Relaxed surfaces of AgMgVO4 (Pnma)

Miller indices refer to the conventional cell with roughly a = 9.6 Å, b = 6.8 Å, c = 5.4 Å. A slab's termination, or an adsorbate's site, needn't be the most stable one. Unless it was free, the lattice is the bulk crystal's, which may come from another functional.

A (110) slab (8 Ag, 8 Mg, 32 O and 8 V atoms), relaxed in r2SCAN:
56
Lattice="5.3155 0 0 0 11.5523 0 0 0 26.3967" pbc="T T F"
O 4.867 1.054 7.194
O 1.214 5.166 8.516
Ag 2.699 7.319 8.552
V 5.304 1.503 8.665
O 1.601 2.141 8.686
O 0.315 7.857 8.712
Mg 2.62 3.834 9.176
O 4.272 2.758 9.268
Ag 2.766 0.403 9.402
V 0.229 6.228 9.376
O 3.915 5.633 9.557
Mg 5.222 9.584 9.579
O 5.039 0.003 9.743
O 3.303 9.113 9.895
O 0.961 6.344 10.919
Ag 5.256 3.688 11.072
O 2.315 3.802 11.248
O 0.985 9.717 11.299
O 1.679 1.082 11.534
V 2.66 9.259 11.47
Mg 5.245 0.086 11.828
Mg 2.528 5.733 11.997
V 2.5 2.356 12.247
O 3.566 10.483 12.173
O 2.919 7.792 12.415
Ag 5.232 7.772 12.369
O 4.164 1.864 12.552
O 4.329 5.087 12.703
O 1.672 2.635 13.694
O 1.507 5.858 13.844
O 0.261 11.482 13.982
Ag 2.574 11.502 14.028
V 5.158 5.366 14.15
O 0.909 8.791 14.224
Mg 5.185 1.989 14.4
Mg 2.587 7.636 14.569
O 4.337 6.64 14.863
V 0.002 10.015 14.927
O 4.973 3.92 15.149
O 3.643 9.557 15.097
Ag 2.599 4.034 15.325
O 3.619 1.378 15.478
O 0.646 10.161 16.501
O 2.381 7.719 16.654
O 1.257 2.089 16.839
Mg 2.565 9.69 16.818
V 2.887 1.494 17.021
Ag 0.108 7.319 16.995
O 1.614 4.964 17.129
Mg 5.278 3.888 17.22
O 4.259 5.581 17.711
V 2.646 6.219 17.732
O 2.973 11.417 17.685
Ag 0.041 0.403 17.844
O 3.872 2.555 17.88
O 2.209 6.668 19.203

A (110) slab with OH added as an adsorbate (8 Ag, 1 H, 8 Mg, 33 O and 8 V atoms, net moment 0.9 μB), relaxed in r2SCAN with the first 42 atoms held:
58
Lattice="5.3155 0 0 0 11.5523 0 0 0 26.3967" pbc="T T F"
O 4.867 1.054 5.944
O 1.214 5.166 7.266
Ag 2.699 7.319 7.302
V 5.304 1.503 7.415
O 1.601 2.141 7.436
O 0.315 7.857 7.462
Mg 2.62 3.834 7.926
O 4.272 2.758 8.018
V 0.229 6.228 8.126
Ag 2.766 0.403 8.152
O 3.915 5.633 8.307
Mg 5.222 9.584 8.329
O 5.039 0.003 8.493
O 3.303 9.113 8.645
O 0.961 6.344 9.669
Ag 5.256 3.688 9.822
O 2.315 3.802 9.998
O 0.985 9.717 10.049
V 2.66 9.259 10.22
O 1.679 1.082 10.284
Mg 5.245 0.086 10.578
Mg 2.528 5.733 10.747
O 3.566 10.483 10.923
V 2.5 2.356 10.997
Ag 5.232 7.772 11.119
O 2.919 7.792 11.165
O 4.164 1.864 11.302
O 4.329 5.087 11.453
O 1.672 2.635 12.444
O 1.507 5.858 12.594
O 0.261 11.482 12.732
Ag 2.574 11.502 12.778
V 5.158 5.366 12.9
O 0.909 8.791 12.974
Mg 5.185 1.989 13.15
Mg 2.587 7.636 13.319
O 4.337 6.64 13.613
V 0.002 10.015 13.677
O 3.643 9.557 13.847
O 4.973 3.92 13.899
Ag 2.599 4.034 14.075
O 3.619 1.378 14.228
O 0.732 10.169 15.212
O 2.304 7.599 15.326
O 1.171 2.13 15.529
V 2.817 1.559 15.737
Mg 2.68 9.627 15.686
O 1.56 4.963 15.838
Mg 5.215 3.876 15.923
V 2.482 6.263 16.415
O 2.868 11.541 16.447
Ag 5.262 0.34 16.463
O 3.776 2.66 16.601
O 4.137 5.695 16.616
Ag 5.217 7.487 17.33
O 3.813 9.016 17.258
O 1.77 6.74 17.876
H 3.315 8.976 18.082

A (110) slab with OH added as an adsorbate (8 Ag, 1 H, 8 Mg, 33 O and 8 V atoms, net moment 1 μB), relaxed in r2SCAN with the first 42 atoms held:
58
Lattice="5.3155 0 0 0 11.5523 0 0 0 26.3967" pbc="T T F"
O 4.867 1.054 5.944
O 1.214 5.166 7.266
Ag 2.699 7.319 7.302
V 5.304 1.503 7.415
O 1.601 2.141 7.436
O 0.315 7.857 7.462
Mg 2.62 3.834 7.926
O 4.272 2.758 8.018
V 0.229 6.228 8.126
Ag 2.766 0.403 8.152
O 3.915 5.633 8.307
Mg 5.222 9.584 8.329
O 5.039 0.003 8.493
O 3.303 9.113 8.645
O 0.961 6.344 9.669
Ag 5.256 3.688 9.822
O 2.315 3.802 9.998
O 0.985 9.717 10.049
V 2.66 9.259 10.22
O 1.679 1.082 10.284
Mg 5.245 0.086 10.578
Mg 2.528 5.733 10.747
O 3.566 10.483 10.923
V 2.5 2.356 10.997
Ag 5.232 7.772 11.119
O 2.919 7.792 11.165
O 4.164 1.864 11.302
O 4.329 5.087 11.453
O 1.672 2.635 12.444
O 1.507 5.858 12.594
O 0.261 11.482 12.732
Ag 2.574 11.502 12.778
V 5.158 5.366 12.9
O 0.909 8.791 12.974
Mg 5.185 1.989 13.15
Mg 2.587 7.636 13.319
O 4.337 6.64 13.613
V 0.002 10.015 13.677
O 3.643 9.557 13.847
O 4.973 3.92 13.899
Ag 2.599 4.034 14.075
O 3.619 1.378 14.228
O 0.689 10.32 15.177
O 2.498 7.651 15.43
O 1.363 2.149 15.611
V 2.951 1.522 15.798
Mg 2.414 9.64 15.785
Mg 0.085 3.824 15.94
O 1.745 4.979 15.903
O 4.417 5.668 16.545
V 2.758 6.237 16.454
O 3.034 11.429 16.524
O 3.921 2.631 16.592
Ag 0.187 7.378 17.139
Ag 4.894 10.697 17.183
O 1.158 9.272 17.547
O 2.246 6.696 17.969
H 1.546 9.168 18.422

A (110) slab (8 Ag, 8 Mg, 32 O and 8 V atoms), relaxed in r2SCAN with the first 42 atoms held:
56
Lattice="5.3155 0 0 0 11.5523 0 0 0 26.3967" pbc="T T F"
O 4.867 1.054 5.944
O 1.214 5.166 7.266
Ag 2.699 7.319 7.302
V 5.304 1.503 7.415
O 1.601 2.141 7.436
O 0.315 7.857 7.462
Mg 2.62 3.834 7.926
O 4.272 2.758 8.018
V 0.229 6.228 8.126
Ag 2.766 0.403 8.152
O 3.915 5.633 8.307
Mg 5.222 9.584 8.329
O 5.039 0.003 8.493
O 3.303 9.113 8.645
O 0.961 6.344 9.669
Ag 5.256 3.688 9.822
O 2.315 3.802 9.998
O 0.985 9.717 10.049
V 2.66 9.259 10.22
O 1.679 1.082 10.284
Mg 5.245 0.086 10.578
Mg 2.528 5.733 10.747
O 3.566 10.483 10.923
V 2.5 2.356 10.997
Ag 5.232 7.772 11.119
O 2.919 7.792 11.165
O 4.164 1.864 11.302
O 4.329 5.087 11.453
O 1.672 2.635 12.444
O 1.507 5.858 12.594
O 0.261 11.482 12.732
Ag 2.574 11.502 12.778
V 5.158 5.366 12.9
O 0.909 8.791 12.974
Mg 5.185 1.989 13.15
Mg 2.587 7.636 13.319
O 4.337 6.64 13.613
V 0.002 10.015 13.677
O 3.643 9.557 13.847
O 4.973 3.92 13.899
Ag 2.599 4.034 14.075
O 3.619 1.378 14.228
O 0.67 10.204 15.234
O 2.494 7.699 15.432
Mg 2.564 9.678 15.544
O 1.286 2.147 15.6
V 2.898 1.494 15.772
Mg 5.274 3.866 15.907
O 1.561 5.058 15.89
O 2.955 11.421 16.435
Ag 0.062 0.41 16.54
O 4.154 5.504 16.544
V 2.606 6.281 16.474
O 3.909 2.532 16.642
Ag 0.101 6.694 17.76
O 2.212 6.812 18.024

A (110) slab (8 Ag, 8 Mg, 32 O and 8 V atoms), relaxed in HSE06+D4 with the first 42 atoms held:
56
Lattice="5.3155 0 0 0 11.5523 0 0 0 26.3967" pbc="T T F"
O 4.867 1.054 5.944
O 1.214 5.166 7.266
Ag 2.699 7.319 7.302
V 5.304 1.503 7.415
O 1.601 2.141 7.436
O 0.315 7.857 7.462
Mg 2.62 3.834 7.926
O 4.272 2.758 8.018
V 0.229 6.228 8.126
Ag 2.766 0.403 8.152
O 3.915 5.633 8.307
Mg 5.222 9.584 8.329
O 5.039 0.003 8.493
O 3.303 9.113 8.645
O 0.961 6.344 9.669
Ag 5.256 3.688 9.822
O 2.315 3.802 9.998
O 0.985 9.717 10.049
V 2.66 9.259 10.22
O 1.679 1.082 10.284
Mg 5.245 0.086 10.578
Mg 2.528 5.733 10.747
O 3.566 10.483 10.923
V 2.5 2.356 10.997
Ag 5.232 7.772 11.119
O 2.919 7.792 11.165
O 4.164 1.864 11.302
O 4.329 5.087 11.453
O 1.672 2.635 12.444
O 1.507 5.858 12.594
O 0.261 11.482 12.732
Ag 2.574 11.502 12.778
V 5.158 5.366 12.9
O 0.909 8.791 12.974
Mg 5.185 1.989 13.15
Mg 2.587 7.636 13.319
O 4.337 6.64 13.613
V 0.002 10.015 13.677
O 3.643 9.557 13.847
O 4.973 3.92 13.899
Ag 2.599 4.034 14.075
O 3.619 1.378 14.228
O 0.646 10.162 15.226
O 2.386 7.71 15.402
Mg 2.559 9.683 15.549
O 1.282 2.08 15.59
Ag 0.102 7.324 15.742
V 2.895 1.486 15.755
O 1.607 4.975 15.872
Mg 5.28 3.886 15.959
O 4.242 5.57 16.435
O 2.976 11.415 16.399
V 2.647 6.209 16.463
Ag 0.061 0.395 16.623
O 3.876 2.537 16.602
O 2.228 6.655 17.923
